Relaxed structures: amorphous SiO2/HfO2 with an oxide layer of 75% Nb and 25% Ce

Each slab has the added oxide between SiO2 below and HfO2 above. Learned potentials melted, quenched and relaxed it. DFT then relaxed only its middle, for up to 12 steps.

A slab (Ce2Hf24Nb6O115Si24), relaxed in r2SCAN:
171
Lattice="10.5 0 0 0 10.5 0 0 0 30" pbc="T T F"
O 7.79 6.24 5.371
O 4.939 6.402 5.423
O 10.41 6.859 5.362
O 6.233 4.165 5.596
O 9.533 4.225 5.702
O 2.525 7.428 5.746
O 0.733 9.463 5.733
O 2.498 0.951 5.911
Si 6.339 5.727 5.926
O 10.414 1.648 6.018
O 7.831 2.153 5.993
Si 9.263 5.832 5.954
Si 0.988 7.881 6.082
O 5.089 1.95 6.155
Si 1.001 0.464 6.359
Si 9.294 2.764 6.427
Si 6.422 2.822 6.464
Si 3.802 6.824 6.538
Si 3.625 1.691 6.823
O 2.949 3.075 7.31
O 6.349 5.993 7.533
O 4.55 7.909 7.503
O 3.467 5.588 7.572
O 9.305 6.053 7.578
O 0.857 7.606 7.684
O 1.061 4.887 7.921
O 0.977 0.293 7.965
O 7.126 8.416 8.008
O 3.947 0.714 8.056
O 9.174 3.035 8.051
O 6.599 3.22 8.051
Si 2.572 4.368 8.184
Si 5.906 7.375 8.238
Si 0.24 6.236 8.314
O 9.079 9.995 8.697
O 6.504 0.295 8.801
Si 7.905 3.385 9.028
Si 7.565 9.588 9.027
Si 0.054 10.431 9.22
Si 4.965 0.475 9.264
O 2.696 3.931 9.752
O 8.096 4.815 9.814
O 5.579 7.206 9.832
O 0.325 6.405 9.891
O 4.625 9.592 10.038
O 10.377 1.232 10.15
O 0.764 9.297 10.125
O 7.768 2.319 10.246
O 4.779 1.683 10.309
O 7.207 9.129 10.569
Si 5.669 8.555 10.726
Si 2.38 3.741 11.353
Si 8.211 5.281 11.399
Si 0.566 6.174 11.476
Si 0.09 1.471 11.73
Si 1.126 9.142 11.7
O 1.211 2.657 11.781
O 1.855 5.225 11.809
O 7.481 6.648 11.785
Si 4.751 1.903 11.91
Si 7.721 2.492 11.86
O 9.749 5.38 11.937
O 2.708 9.085 11.972
O 3.758 3.202 12.084
O 0.643 7.653 12.141
O 7.641 4.04 12.267
O 5.246 8.6 12.315
O 0.573 0.04 12.397
O 9.128 1.823 12.409
O 6.304 1.925 12.421
O 4.154 0.62 12.694
Si 3.946 9.536 12.882
Ce 7.303 7.748 13.666
O 9.137 8.745 13.747
O 3.699 9.19 14.431
O 6.521 5.784 14.555
O 6.992 9.739 14.557
O 3.877 6.41 14.689
Ce 8.82 10.038 15.366
O 1.491 7.714 15.73
Nb 5.212 5.574 15.798
Nb 3.411 7.892 15.827
O 8.247 7.721 15.909
O 9.361 1.685 15.953
O 4.594 3.767 15.988
O 5.431 7.8 16.187
O 6.951 2.818 16.853
O 3.607 6.178 17.175
Nb 7.041 7.834 17.233
Nb 8.826 2.778 17.27
O 10.125 4.064 17.341
O 6.49 5.735 17.326
O 10.307 9.643 17.26
Nb 5.097 2.648 17.441
O 3.002 8.934 17.431
O 3.91 1.254 17.48
Nb 0.871 8.121 17.471
O 7.152 9.685 17.515
O 10.133 6.793 17.674
O 8.851 1.632 18.844
O 4.862 4 18.912
O 1.669 6.768 18.944
O 7.86 7.188 18.897
O 5.914 1.776 18.988
Hf 10.479 5.256 19.05
Hf 3.178 10.47 19.032
O 1.52 1.295 19.095
Hf 3.354 5.617 19.127
O 1.746 4.195 19.16
O 8.493 4.329 19.235
O 1.382 9.249 19.226
O 5.112 6.71 19.269
O 5.071 9.595 19.321
Hf 6.872 0.059 19.523
Hf 6.758 5.513 19.482
Hf 10.367 0.153 19.588
O 8.652 9.602 19.559
O 3.55 1.494 20.479
O 10.188 6.796 20.545
Hf 1.712 2.749 20.613
Hf 5.138 2.715 20.728
Hf 8.636 2.817 20.73
Hf 1.543 7.885 20.773
Hf 8.538 7.97 20.756
Hf 5.002 8.058 20.756
O 3.264 6.764 20.888
O 7.071 1.502 21.037
O 10.318 1.59 20.982
O 10.416 4.093 21.019
O 6.745 4.09 21.083
O 6.874 6.756 21.098
O 3.224 9.305 21.062
O 3.432 3.981 21.154
O 6.759 9.298 21.184
O 10.43 9.318 21.243
O 1.6 2.934 22.826
O 5.098 2.933 22.826
O 8.598 2.933 22.827
O 1.597 8.183 22.827
O 5.099 8.183 22.829
O 8.598 8.183 22.829
O 1.6 0.208 23.022
O 5.101 0.208 23.021
O 8.598 0.207 23.026
O 1.602 5.459 23.019
O 5.098 5.458 23.022
O 8.599 5.456 23.025
Hf 3.349 4.344 23.311
Hf 6.848 4.345 23.311
Hf 10.35 4.344 23.31
Hf 3.349 9.595 23.311
Hf 6.849 9.594 23.315
Hf 10.349 9.594 23.313
Hf 1.6 1.681 24.409
Hf 5.1 1.679 24.409
Hf 8.599 1.679 24.411
Hf 1.601 6.928 24.409
Hf 5.099 6.929 24.411
Hf 8.6 6.929 24.412
O 3.35 0.532 24.835
O 6.848 0.532 24.84
O 10.35 0.531 24.836
O 3.349 2.972 24.782
O 6.845 2.971 24.781
O 10.35 2.971 24.78
O 3.35 5.781 24.838
O 6.848 5.782 24.835
O 10.352 5.779 24.835
O 3.345 8.222 24.781
O 6.849 8.221 24.787
O 10.349 8.219 24.784

A slab (Ce2Hf24Nb6O115Si24), relaxed in r2SCAN:
171
Lattice="10.5 0 0 0 10.5 0 0 0 30" pbc="T T F"
O 7.074 5.351 5.433
O 8.519 3.264 5.503
O 4.987 6.878 5.593
O 9.658 9.838 5.624
O 0.181 1.954 5.772
O 0.359 4.674 5.784
O 10.15 7.222 5.795
O 5.812 2.971 5.871
O 3.707 4.437 5.907
O 2.232 6.563 5.862
O 7.643 7.976 5.873
Si 7.146 3.866 6.101
Si 6.57 6.749 6.083
Si 9.993 3.36 6.195
Si 3.713 6.039 6.255
Si 9.18 8.419 6.3
Si 0.029 0.477 6.423
Si 0.732 6.16 6.364
O 3.584 1.677 6.516
Si 4.358 3.107 6.604
O 1.559 10.446 6.632
Si 2.772 0.63 7.474
O 7.267 3.893 7.726
O 6.54 6.491 7.671
O 9.819 3.483 7.806
O 9.779 0.637 7.868
O 3.912 6.239 7.859
O 9.44 8.628 7.919
O 0.684 6.24 7.994
O 3.672 9.899 8.076
O 4.418 3.445 8.175
O 2.139 1.494 8.702
Si 8.556 4.02 8.681
Si 5.299 6.483 8.683
Si 9.726 9.904 8.944
O 8.817 5.601 9.004
O 5.253 7.992 9.284
Si 10.353 6.015 9.369
Si 4.212 9.216 9.474
Si 4.517 3.911 9.709
O 5.499 5.233 9.727
O 0.653 10.074 9.808
Si 1.429 1.018 10.066
O 8.146 3.335 10.089
O 8.592 10.086 10.078
O 0.377 4.711 10.218
O 10.498 7.344 10.245
O 2.985 8.624 10.321
O 4.93 10.412 10.326
O 3.186 4.474 10.422
O 4.849 2.541 10.544
O 0.369 2.093 10.57
O 2.638 0.89 11.136
Si 4.258 1.138 11.147
Si 0.365 3.524 11.323
Si 8.138 3.979 11.586
O 8.045 5.596 11.607
Ce 1.413 8.165 11.616
Si 8.173 10.039 11.654
Si 2.752 4.805 11.957
O 7.572 8.577 11.979
O 7.192 0.749 12.061
O 2.176 6.295 12.067
O 9.548 3.577 12.245
O 1.622 3.696 12.297
O 6.984 3.426 12.508
O 4.636 1.154 12.731
O 9.431 10.266 12.655
Nb 8.024 6.938 12.911
O 9.954 7.753 12.89
O 3.914 4.599 13.035
Nb 6.303 1.861 13.334
O 6.367 6.742 13.638
O 1.116 9.565 13.62
Si 10.029 9.182 13.72
O 5.414 3.304 14.593
Si 4.145 4.328 14.604
O 8.639 6.074 14.572
O 6.95 1.329 14.942
O 2.637 7.924 14.857
O 2.233 1.188 15.064
O 9.265 8.848 15.068
Nb 2.269 9.794 15.333
O 2.852 3.905 15.441
O 4.668 5.63 15.444
Hf 6.718 5.692 15.43
Hf 9.355 7.197 16.402
O 0.869 9.653 16.398
O 3.908 9.753 16.381
O 4.4 1.903 16.551
Nb 2.279 2.341 16.598
Nb 6.133 2.308 16.566
O 7.039 4.05 16.578
O 0.557 6.16 16.632
Ce 2.744 6.763 16.581
O 7.428 6.84 16.666
O 6.627 9.366 16.68
O 0.762 3.289 16.835
Si 5.145 9.207 17.314
O 4.698 7.683 17.715
O 6.95 1.271 17.861
O 1.905 0.909 18.034
O 9.394 8.505 17.982
O 1.975 8.188 18.118
O 9.117 5.892 18.24
O 2.969 3.132 18.285
O 9.412 0.498 18.431
O 9.148 3.413 18.41
Hf 0.3 4.634 18.377
Hf 7.68 9.825 18.368
O 5.595 3.205 18.489
O 2.481 5.556 18.474
Hf 0.604 9.796 18.556
Hf 7.444 4.484 18.839
O 5.684 5.643 18.809
O 5.53 9.81 18.823
Nb 4.124 4.469 19.162
O 7.428 8.239 19.686
Hf 9.342 1.975 19.847
O 0.647 3.13 19.807
Hf 5.413 7.565 19.813
Hf 5.856 1.573 19.878
Hf 2.31 1.873 19.897
Hf 9.215 7.187 19.886
Hf 2.169 7.262 19.916
O 0.409 8.431 20.111
O 7.461 2.967 20.18
O 0.433 5.842 20.175
O 7.528 0.444 20.284
O 0.652 0.59 20.306
O 4.008 0.805 20.324
O 3.744 8.425 20.261
O 7.777 5.721 20.394
O 3.916 5.963 20.416
O 3.985 3.337 20.554
O 2.256 1.736 22
O 5.761 1.733 22
O 9.259 1.736 22.003
O 2.256 6.987 22.002
O 5.761 6.983 21.997
O 9.262 6.984 21.997
O 2.26 4.457 22.197
O 5.759 4.456 22.19
O 9.26 4.456 22.199
O 2.258 9.709 22.199
O 5.76 9.705 22.193
O 9.258 9.707 22.194
Hf 0.507 0.323 22.486
Hf 4.01 0.321 22.482
Hf 7.509 0.323 22.484
Hf 0.51 5.573 22.485
Hf 4.01 5.572 22.481
Hf 7.51 5.571 22.48
Hf 2.259 2.985 23.586
Hf 5.759 2.985 23.583
Hf 9.259 2.985 23.589
Hf 2.258 8.235 23.587
Hf 5.76 8.233 23.583
Hf 9.258 8.234 23.583
O 0.509 1.69 23.96
O 4.009 1.688 23.955
O 7.51 1.69 23.959
O 0.51 4.133 24.013
O 4.01 4.13 24.008
O 7.505 4.133 24.01
O 0.507 6.94 23.96
O 4.011 6.938 23.956
O 7.51 6.939 23.953
O 0.506 9.383 24.011
O 4.01 9.38 24.009
O 7.508 9.382 24.01

A slab (Ce2Hf24Nb6O115Si24), relaxed in r2SCAN:
171
Lattice="10.5 0 0 0 10.5 0 0 0 30" pbc="T T F"
O 1.726 0.815 5.45
O 8.563 4.352 5.504
O 4.494 1.259 5.649
O 8.873 7.211 5.584
O 9.904 9.843 5.572
O 7.326 1.817 5.774
O 9.898 2.016 5.809
O 2.766 3.223 5.832
Si 0.227 0.651 6.113
Si 2.967 1.622 6.143
O 5.592 3.574 6.056
O 6.58 5.995 6.113
Si 8.563 2.838 6.19
Si 8.208 5.837 6.16
Si 5.797 2.002 6.317
O 1.761 5.754 6.336
Si 9.53 8.482 6.399
Si 2.728 4.519 6.785
Si 5.654 4.928 6.921
O 4.114 5.325 7.047
O 0.451 7.987 6.953
Si 1.43 6.865 7.487
O 8.553 8.902 7.612
O 0.432 0.506 7.728
O 2.876 1.287 7.737
O 8.64 5.703 7.731
O 8.455 3.114 7.803
O 5.712 1.647 7.888
O 2.737 7.598 8.118
O 2.188 3.916 8.2
O 6.353 4.644 8.367
Si 7.969 4.474 8.578
Si 1.719 0.686 8.712
O 0.811 6.047 8.739
O 6.681 10.021 9.03
Si 8.082 9.222 9.11
O 5.06 7.162 9.221
Si 6.086 1.021 9.296
Si 1.726 4.873 9.419
O 2.54 9.968 9.428
Si 3.466 7.037 9.467
O 3.105 5.536 9.916
O 9.252 10.023 9.889
O 1.317 1.57 10.031
O 7.154 1.988 10
O 7.497 7.962 10.004
O 8.369 4.324 10.127
O 4.748 1.155 10.191
Si 5.929 7.771 10.463
O 1.075 4.065 10.637
Si 3.436 9.426 10.703
O 2.915 7.895 10.75
O 5.075 9.135 10.803
O 9.507 2.011 10.933
Si 8.141 2.902 10.87
Si 9.363 0.406 11.241
Si 1.478 2.618 11.263
Si 4.167 1.321 11.7
O 3.108 2.586 11.657
O 5.824 6.719 11.674
O 3.25 10.487 11.918
O 8.001 0.233 12.139
O 10.471 10.349 12.278
O 7.552 3.075 12.359
O 5.411 1.425 12.733
O 0.894 2.659 12.797
O 4.843 4.525 13.014
Si 5.309 6.074 13.075
O 9.418 7.93 13.385
Nb 7.183 1.586 13.493
O 4.002 6.826 13.684
O 9.606 4.354 13.827
Nb 9.352 9.753 13.798
O 1.53 5.717 13.913
O 9.205 1.713 14.019
Ce 3.044 3.787 14.015
O 6.599 6.318 14.041
Si 10.304 2.919 14.067
O 3.181 1.538 14.289
Hf 10.002 6.244 14.331
O 2.416 9.029 14.376
O 7.508 10.243 14.456
Nb 2.495 7.19 14.851
O 5.08 9.523 15.112
Nb 3.37 10.477 15.208
O 6.677 1.947 15.259
O 0.76 2.977 15.404
O 10.088 9.815 15.395
Si 6.942 6.179 15.613
O 0.616 7.234 15.651
O 3.624 4.178 15.849
O 8.534 6.499 15.752
O 6.478 4.696 16.105
Nb 6.436 10.396 16.135
O 3.324 6.845 16.395
O 5.946 7.016 16.583
O 4.755 0.864 16.672
O 2.301 10.491 16.697
O 9.02 3.579 16.796
O 7.41 9.058 16.933
Hf 7.058 3.056 17.163
Hf 4.582 5.331 17.253
Ce 9.743 8.259 17.299
Nb 0.24 3.319 17.441
O 7.438 1.008 17.557
O 5.284 3.413 18.128
O 0.663 4.957 18.105
Hf 3.473 0.695 18.232
O 2.239 2.341 18.331
Hf 6.563 7.845 18.528
O 0.869 7.864 18.481
O 8.456 7.367 18.627
O 5.201 9.486 18.647
O 10.135 2.26 18.832
O 3.296 5.588 18.769
O 5.815 6.014 18.787
O 7.59 2.991 19.095
O 9.65 10.017 19.116
Hf 8.429 1.182 19.326
O 2.679 9.73 19.401
Hf 1.618 6.257 19.598
O 4.129 1.355 20.053
Hf 5.75 2.776 20.193
Hf 0.803 9.586 20.171
Hf 2.347 2.729 20.32
O 3.999 3.897 20.547
Hf 4.791 5.773 20.482
O 3.545 7.426 20.487
Hf 4.44 9.185 20.496
O 6.127 7.942 20.59
O 6.923 1.023 20.678
O 1.445 4.491 20.7
O 1.368 0.954 20.839
O 6.418 4.508 20.891
O 1.095 7.786 20.896
O 0.011 2.633 22.45
O 5.261 2.633 22.456
O 0.009 6.134 22.452
O 5.259 6.135 22.457
O 0.009 9.633 22.451
O 5.258 9.634 22.457
O 2.54 2.634 22.65
O 7.788 2.635 22.654
O 2.538 6.133 22.651
O 7.786 6.137 22.654
O 2.537 9.634 22.651
O 7.786 9.635 22.654
Hf 1.426 0.884 22.934
Hf 6.675 0.885 22.942
Hf 1.427 4.382 22.935
Hf 6.677 4.385 22.941
Hf 1.425 7.883 22.935
Hf 6.673 7.885 22.944
Hf 4.012 2.632 24.041
Hf 9.264 2.634 24.038
Hf 4.01 6.132 24.041
Hf 9.262 6.134 24.038
Hf 4.009 9.633 24.041
Hf 9.262 9.633 24.038
O 0.057 0.885 24.406
O 5.306 0.883 24.414
O 0.058 4.382 24.406
O 5.306 4.383 24.411
O 0.057 7.884 24.409
O 5.305 7.884 24.416
O 2.865 0.884 24.464
O 8.117 0.885 24.467
O 2.866 4.384 24.465
O 8.118 4.386 24.466
O 2.864 7.884 24.463
O 8.117 7.886 24.467

A slab (Ce2Hf24Nb6O115Si24), relaxed in r2SCAN:
171
Lattice="10.5 0 0 0 10.5 0 0 0 30" pbc="T T F"
O 9.453 1.031 5.447
O 0.976 9.902 5.439
O 2.692 1.472 5.459
O 9.105 8.671 5.646
O 3.424 9.337 5.632
O 3.265 4.152 5.682
O 4.354 6.725 5.705
O 8.498 3.562 5.829
Si 9.963 10.041 5.958
O 0.69 3.065 6.077
O 5.934 4.643 6.117
Si 2.359 10.477 6.054
Si 9.647 2.476 6.242
Si 2.338 2.895 6.21
O 8.193 6.123 6.173
Si 4.397 5.188 6.32
Si 4.208 8.184 6.452
Si 7.524 4.675 6.557
O 5.645 8.907 6.731
Si 8.807 7.499 6.779
O 10.143 7.243 7.642
O 9.979 10.101 7.581
O 2.252 0.192 7.686
O 9.347 2.107 7.805
O 2.799 2.696 7.766
O 3.351 7.867 7.805
O 7.481 0.161 7.933
O 3.961 5.355 7.888
O 7.769 8.031 7.886
Si 6.704 9.219 7.916
O 7.533 4.379 8.143
Si 9.003 0.622 8.362
Si 2.952 1.328 8.631
Si 3.072 6.487 8.641
O 1.5 6.109 8.774
O 4.458 0.77 8.895
Si 0.07 6.791 9.119
O 5.942 9.223 9.373
Si 7.124 3.813 9.609
O 9.563 5.645 9.579
O 9.255 0.393 9.889
O 2.206 1.575 10.019
O 6.583 2.33 9.971
O 5.914 4.825 10.016
O 3.976 6.728 9.959
Si 4.807 10.151 10.094
O 0.015 7.812 10.426
O 8.516 3.65 10.532
Si 4.853 5.709 10.854
O 3.71 9.269 10.874
Si 9.535 4.834 10.973
Si 9.577 0.727 11.395
O 0.611 4.702 11.435
O 5.254 0.519 11.454
O 3.556 4.968 11.528
Si 1.77 1.654 11.564
O 0.162 1.867 11.555
O 5.89 6.559 11.814
Nb 6.422 1.991 11.924
Si 9.837 8.205 11.861
O 8.174 8.05 11.999
O 8.233 1.157 12.132
Si 2.119 4.506 12.124
O 8.597 5.59 12.068
O 9.975 9.805 12.081
O 2.356 2.938 12.318
O 2.118 0.375 12.406
O 5.874 3.538 12.443
Si 7.405 6.626 12.427
Ce 3.63 9.582 13.122
O 10.486 7.523 13.177
O 2.029 5.275 13.544
O 6.526 1.242 13.857
Ce 7.978 10.103 13.931
O 7.145 6.634 14.015
O 5.849 9.03 14.146
O 3.76 7.521 14.381
O 9.789 0.652 14.472
O 4.067 0.748 14.557
O 1.972 9.583 14.619
Si 10.239 7.253 14.808
O 9.576 5.794 14.979
Nb 5.622 7.284 14.979
Nb 2.697 5.916 15.142
O 4.709 5.487 15.347
Nb 0.906 0.361 15.379
O 9.256 8.465 15.355
O 1.219 7.092 15.535
Nb 5.48 1.042 15.65
O 7.327 0.024 15.948
O 1.649 1.928 15.981
O 2.377 4.513 16.239
O 7.519 4.715 16.215
O 5.337 2.74 16.336
Si 9.085 5.07 16.378
O 9.991 3.731 16.643
O 5.983 7.367 16.742
O 0.281 10.057 16.93
Hf 5.699 4.583 17.005
O 4.99 0.049 17.163
Hf 8.636 9.626 17.206
Hf 1.192 3.332 17.445
O 9.475 6.102 17.567
O 4.303 5.653 18.084
O 9.057 0.697 18.305
O 7.137 8.966 18.529
O 1.393 5.083 18.627
O 1.325 1.641 18.706
O 6.765 5.245 18.687
O 9.62 8.591 18.705
O 6.652 1.539 18.761
O 1.579 8.509 18.781
Nb 5.653 0 19.022
Hf 0.272 6.823 18.953
Hf 5.539 6.979 18.988
O 4.522 8.745 19.086
Hf 0.392 10.304 19.095
O 3.658 3.302 19.285
O 9.211 3.365 19.694
Hf 2.891 5.004 20.041
O 4.282 0.588 20.081
Hf 8.184 1.679 20.115
Hf 2.699 1.838 20.229
Hf 8.055 4.891 20.198
O 9.329 6.645 20.305
Hf 2.918 8.433 20.272
Hf 8.264 8.606 20.306
O 4.088 6.673 20.403
O 6.817 7.045 20.634
O 9.479 10.376 20.579
O 1.585 6.808 20.656
O 1.772 10.325 20.652
O 6.85 10.251 20.681
O 6.928 3.312 20.786
O 1.67 3.47 20.817
O 2.795 1.611 22.356
O 8.046 1.61 22.358
O 2.795 5.105 22.354
O 8.045 5.107 22.359
O 2.794 8.61 22.352
O 8.043 8.608 22.357
O 5.517 1.606 22.546
O 5.516 8.604 22.549
O 0.268 1.614 22.553
O 0.266 5.109 22.55
O 5.517 5.103 22.551
O 0.266 8.61 22.552
Hf 1.385 3.361 22.84
Hf 6.635 3.355 22.839
Hf 1.38 6.859 22.836
Hf 6.631 6.855 22.84
Hf 1.382 10.361 22.838
Hf 6.633 10.356 22.839
Hf 4.049 1.605 23.94
Hf 9.298 1.61 23.943
Hf 4.046 5.102 23.94
Hf 9.297 5.107 23.943
Hf 4.044 8.604 23.937
Hf 9.294 8.608 23.942
O 2.754 3.359 24.316
O 8.003 3.358 24.316
O 2.75 6.86 24.307
O 8 6.861 24.314
O 2.751 10.356 24.311
O 8.001 10.359 24.314
O 5.196 3.352 24.365
O 10.446 3.361 24.369
O 5.191 6.853 24.364
O 10.442 6.857 24.365
O 5.193 10.355 24.361
O 10.443 10.36 24.364

A slab (Ce2Hf24Nb6O115Si24), relaxed in r2SCAN:
171
Lattice="10.5 0 0 0 10.5 0 0 0 30" pbc="T T F"
O 9.097 1.572 5.354
O 8.231 4.339 5.443
O 7.171 6.848 5.444
O 8.261 9.441 5.5
O 0.413 10.182 5.744
Si 9.341 0.075 6.005
Si 8.939 3.014 6.146
O 5.529 4.785 6.115
Si 7.1 5.345 6.125
Si 7.196 8.347 6.132
O 5.653 8.899 6.15
O 3.192 10.084 6.095
O 5.599 0.946 6.329
O 2.897 3.779 6.567
O 10.487 3.394 6.657
Si 4.717 10.113 6.715
Si 1.708 10.411 6.727
O 1.726 1.472 7.166
O 7.702 2.66 7.17
Si 1.526 3.075 7.231
Si 4.393 4.19 7.173
Si 6.295 1.896 7.467
O 9.164 0.213 7.623
O 7.541 5.536 7.684
O 7.702 8.119 7.662
O 5.116 2.912 7.869
O 1.435 9.415 7.984
O 4.487 10.1 8.324
O 4.138 5.215 8.406
Si 7.386 6.855 8.628
O 6.744 0.899 8.658
O 1.603 3.578 8.764
Si 8.28 0.438 8.944
O 5.848 6.997 9.127
Si 1.325 9.91 9.526
O 0.904 0.992 9.641
O 8.615 7.005 9.715
O 8.238 9.607 9.848
O 8.734 1.641 9.92
Si 4.285 10.109 9.927
Si 3.72 5.23 9.993
Si 1.216 2.548 10.083
O 0.235 8.867 10.056
Si 9.216 8.431 10.348
O 2.742 9.738 10.265
O 4.59 1.116 10.434
O 2.141 5.364 10.448
O 4.465 3.872 10.515
Si 5.526 7.431 10.689
O 5.195 9.018 10.692
O 4.246 6.48 10.879
O 10.46 3.064 10.979
O 2.442 2.437 11.13
Si 4.05 2.45 11.158
Si 9.069 2.294 11.347
O 6.688 7.005 11.705
O 7.891 3.312 11.921
Si 1.607 5.807 11.928
O 9.219 8.187 11.919
O 0.008 5.653 12.111
O 1.98 7.353 12.368
O 9.164 1.147 12.5
O 4.79 2.458 12.611
Ce 8.537 6.381 12.665
O 2.481 4.851 12.961
Nb 6.395 3.268 13.212
O 6.082 4.952 13.654
Si 2.128 7.834 13.903
Si 9.444 1.034 14.11
O 2.781 9.298 14.12
O 5.827 9.191 14.244
O 8.633 8.238 14.289
O 10.459 10.269 14.327
O 8.679 4.964 14.495
Si 2.712 5.123 14.54
O 9.99 2.466 14.584
O 0.664 7.785 14.627
O 2.978 6.713 14.723
O 6.593 2.638 14.908
O 8.163 0.581 15.038
Si 10 8.834 14.963
O 1.364 4.552 15.292
O 3.824 4.318 15.422
Nb 7.052 8.758 15.355
O 2.77 1.684 15.63
Nb 9.833 4.131 15.682
Nb 2.838 10.351 15.727
O 6.727 6.95 15.782
Ce 6.237 4.897 16.185
O 9.489 8.944 16.513
Hf 7.347 1.538 16.694
O 8.379 3.306 16.721
O 1.415 9.842 16.7
Hf 2.474 3.359 16.757
O 9.973 5.671 16.81
O 4.209 9.89 16.842
O 6.763 9.946 16.881
O 0.532 2.934 17.047
O 5.638 2.772 17.301
O 4.72 6.098 17.294
O 9.002 0.963 18.082
Hf 10.419 9.678 18.129
O 1.919 4.887 18.333
O 6.892 5.078 18.429
O 3.048 2.466 18.459
Hf 5.406 9.607 18.452
Hf 0.196 5.981 18.619
O 6.53 1.013 18.69
O 6.527 7.838 18.659
O 0.873 7.95 18.705
Hf 10.318 2.429 18.85
O 0.96 0.744 18.854
Nb 5.182 6.291 19.031
O 9.698 4.321 19.111
O 4.058 8.188 19.079
Nb 5.054 2.408 19.174
O 4.618 4.345 19.214
O 4.272 0.499 19.454
O 9.051 9.493 19.786
O 9.045 6.468 19.88
Hf 7.919 0.724 20.108
Hf 7.942 4.522 20.069
Hf 2.476 1.064 20.174
Hf 2.774 4.353 20.16
Hf 2.385 7.818 20.158
Hf 7.785 7.919 20.215
O 8.854 2.45 20.314
O 3.75 6.198 20.412
O 1.193 2.758 20.509
O 6.421 2.819 20.514
O 1.256 6.094 20.591
O 6.528 9.679 20.594
O 6.555 6.168 20.677
O 1.721 9.659 20.679
O 3.788 2.62 20.777
O 2.426 0.92 22.267
O 7.678 0.928 22.274
O 2.429 4.424 22.269
O 7.679 4.418 22.274
O 2.428 7.922 22.273
O 7.678 7.922 22.273
O 5.151 0.924 22.463
O 10.399 0.922 22.463
O 5.151 4.421 22.467
O 10.401 4.424 22.465
O 5.152 7.922 22.468
O 10.399 7.923 22.467
Hf 1.015 2.673 22.749
Hf 6.268 2.672 22.759
Hf 1.016 6.173 22.755
Hf 6.265 6.171 22.757
Hf 1.016 9.673 22.753
Hf 6.265 9.674 22.755
Hf 3.679 0.921 23.853
Hf 8.931 0.922 23.858
Hf 3.679 4.42 23.855
Hf 8.931 4.421 23.858
Hf 3.68 7.921 23.857
Hf 8.93 7.922 23.857
O 2.385 2.673 24.223
O 7.636 2.675 24.237
O 2.385 6.173 24.23
O 7.636 6.174 24.23
O 2.385 9.676 24.228
O 7.635 9.676 24.228
O 4.826 2.67 24.282
O 10.079 2.671 24.278
O 4.827 6.171 24.281
O 10.077 6.172 24.281
O 4.826 9.672 24.279
O 10.077 9.672 24.281
